Relaxed structures from a DFT study of Ge on P's site at the coherent twin boundary on (111) in InP (F-43m); a rotation twin

They can include metastable forms, forms that only their symmetry keeps from distorting, and reference structures, such as a clean host or a free molecule. Many lattices were held, and may come from another functional. Learned potentials proposed many of the starting structures, and made any amorphous part.

A periodic cell with the fault and a point defect at one site (1 Ge, 120 In and 119 P atoms, charge -1), relaxed in r2SCAN:
240
Lattice="12.6145 -7.283 0 0 14.566 0 0 0 34.3467" pbc="T T T"
P 6.307 -3.641 2.566
P 10.513 -3.641 2.567
P 0.001 0.001 2.566
P 4.206 0.001 2.567
P 8.41 0.001 2.562
P 2.103 3.642 2.567
P 6.309 3.643 2.566
P 10.512 3.642 2.567
P 0.001 7.283 2.566
P 4.206 7.283 2.562
P 8.41 7.284 2.567
P 2.103 10.925 2.567
In 8.41 -4.854 3.427
In 2.103 -1.213 3.428
In 6.31 -1.212 3.426
In 10.511 -1.212 3.426
In 0.001 2.428 3.428
In 4.206 2.429 3.427
In 8.411 2.426 3.426
In 2.105 6.071 3.426
In 6.307 6.071 3.426
In 10.513 6.07 3.429
In 0.001 9.711 3.427
In 4.205 9.709 3.426
P 8.409 -4.854 5.997
P 2.104 -1.214 5.997
P 6.312 -1.212 5.995
P 10.51 -1.21 5.995
P 0.001 2.429 5.997
P 4.207 2.429 5.997
P 8.41 2.424 5.996
P 2.106 6.072 5.995
P 6.305 6.071 5.996
P 10.512 6.069 5.998
P 0.001 9.71 5.997
P 4.207 9.707 5.996
In 10.512 -6.067 6.865
In 4.211 -2.43 6.856
In 8.412 -2.427 6.869
In 2.105 1.216 6.865
In 6.307 1.214 6.869
In 10.513 1.216 6.869
In 0.001 4.862 6.856
In 4.205 4.856 6.869
In 8.406 4.853 6.857
In 2.104 8.499 6.869
In 6.309 8.497 6.869
In 0.001 12.137 6.865
P 10.514 -6.07 9.438
P 4.216 -2.433 9.428
P 8.413 -2.429 9.445
P 2.101 1.213 9.437
P 6.305 1.212 9.445
P 10.512 1.218 9.445
P 8.4 4.85 9.428
P 0.001 4.867 9.428
P 4.202 4.854 9.445
P 2.103 8.5 9.445
P 6.311 8.495 9.445
P 0.001 12.14 9.438
In 8.416 -4.858 10.31
In 2.115 -1.22 10.293
In 6.309 -1.217 10.307
In 10.515 -1.211 10.307
In 0.001 2.441 10.293
In 4.199 2.425 10.31
In 8.406 2.428 10.307
In 2.1 6.072 10.307
In 6.306 6.066 10.307
In 10.501 6.062 10.293
In 0 9.717 10.31
In 4.208 9.712 10.307
P 2.107 -1.217 12.847
P 0 2.432 12.847
P 10.509 6.067 12.847
P 8.415 -4.858 12.879
P 6.306 -1.214 12.875
P 10.513 -1.215 12.875
P 4.2 2.425 12.879
P 8.41 2.429 12.876
P 2.102 6.068 12.875
P 6.309 6.068 12.875
P 0 9.716 12.879
P 4.205 9.712 12.875
In 6.311 -3.644 13.736
In 10.523 -3.647 13.744
In 0 -0.001 13.745
In 4.195 -0.008 13.743
In 8.41 0 13.732
In 2.092 3.636 13.743
In 6.304 3.639 13.736
In 10.511 3.654 13.744
In 0 7.287 13.736
In 4.205 7.283 13.732
In 8.42 7.275 13.743
In 2.103 10.936 13.744
P 6.299 -3.637 16.31
P 10.49 -3.628 16.316
Ge 0 0 16.31
P 4.229 0.011 16.315
P 8.409 -0.001 16.304
P 6.315 3.646 16.31
P 10.51 3.614 16.316
P 2.125 3.656 16.315
P 0 7.273 16.31
P 4.205 7.283 16.305
P 8.385 7.295 16.315
P 2.103 10.898 16.316
In 10.52 -6.075 17.16
In 4.19 -2.42 17.152
In 8.4 -2.42 17.16
In 2.094 1.209 17.16
In 6.319 1.217 17.16
In 10.509 1.201 17.16
In -0.001 4.839 17.152
In 4.214 4.864 17.16
In 8.423 4.863 17.152
In 2.104 8.484 17.16
In 6.294 8.501 17.16
In -0.001 12.148 17.16
P 4.198 -2.424 19.737
P 8.402 -2.427 19.742
P 6.312 1.22 19.743
P 10.514 1.206 19.742
P 0 4.847 19.737
P 4.212 4.856 19.743
P 8.416 4.859 19.737
P 2.099 8.489 19.742
P 6.302 8.503 19.743
P 10.489 -6.056 19.756
P 2.125 1.226 19.756
P 0 12.112 19.756
In 8.402 -4.852 20.61
In 2.09 -1.207 20.585
In 6.3 -1.21 20.589
In 10.511 -1.222 20.589
In 0 2.413 20.585
In 4.211 2.431 20.61
In 8.416 2.431 20.59
In 2.102 6.061 20.589
In 6.313 6.073 20.59
In 10.524 6.076 20.585
In -0.001 9.702 20.609
In 4.197 9.714 20.589
P 8.4 -4.851 23.189
P 2.102 -1.214 23.172
P 6.304 -1.212 23.172
P 10.511 -1.218 23.172
P 0 2.427 23.172
P 4.213 2.432 23.189
P 8.413 2.429 23.173
P 2.103 6.065 23.172
P 6.31 6.071 23.173
P 10.511 6.069 23.172
P 0 9.7 23.188
P 4.201 9.712 23.172
In 6.299 -3.638 24.036
In 10.512 -3.645 24.032
In -0.001 0 24.029
In 4.201 0.001 24.032
In 8.409 -0.001 24.028
In 2.101 3.638 24.032
In 6.314 3.645 24.036
In 10.514 3.643 24.032
In 0 7.274 24.036
In 4.204 7.283 24.028
In 8.412 7.284 24.032
In 2.099 10.926 24.032
P 6.304 -3.64 26.622
P 10.512 -3.642 26.619
P 0 0 26.617
P 4.204 0 26.619
P 8.41 0 26.616
P 2.102 3.641 26.62
P 6.31 3.643 26.622
P 10.512 3.642 26.62
P 0 7.279 26.622
P 4.205 7.283 26.616
P 8.41 7.283 26.62
P 2.102 10.925 26.619
In 8.408 -4.854 27.47
In 2.102 -1.213 27.472
In 6.307 -1.212 27.473
In 10.511 -1.215 27.473
In 0 2.426 27.472
In 4.206 2.428 27.47
In 8.411 2.427 27.473
In 2.104 6.068 27.473
In 6.308 6.071 27.473
In 10.513 6.07 27.472
In 0 9.709 27.469
In 4.203 9.71 27.473
P 8.409 -4.855 30.048
P 2.102 -1.214 30.049
P 6.307 -1.213 30.05
P 10.511 -1.214 30.05
P 0 2.427 30.049
P 4.205 2.428 30.048
P 2.103 6.069 30.05
P 6.307 6.07 30.05
P 10.512 6.069 30.05
P 0 9.71 30.048
P 4.204 9.71 30.05
P 8.41 2.427 30.05
In 10.512 -6.069 30.906
In 4.205 -2.428 30.905
In 8.409 -2.428 30.906
In 2.103 1.214 30.906
In 6.307 1.214 30.906
In 10.513 1.214 30.906
In 0 4.855 30.905
In 4.205 4.855 30.906
In 8.41 4.855 30.905
In 2.102 8.497 30.906
In 6.308 8.497 30.906
In 0 12.138 30.906
P 10.512 -6.069 33.481
P 4.205 -2.427 33.481
P 8.41 -2.428 33.481
P 2.103 1.214 33.481
P 6.307 1.215 33.481
P 10.513 1.215 33.481
P 0 4.855 33.481
P 4.205 4.855 33.481
P 8.41 4.856 33.481
P 2.102 8.497 33.48
P 6.308 8.498 33.481
P 0 12.138 33.481
In 6.307 -3.641 34.34
In 10.513 -3.641 34.34
In 0.001 0 34.34
In 4.205 0.001 34.34
In 8.41 0 34.336
In 2.103 3.642 34.34
In 6.308 3.642 34.34
In 10.512 3.642 34.341
In 0 7.283 34.34
In 4.205 7.283 34.336
In 8.41 7.283 34.341
In 2.103 10.925 34.341
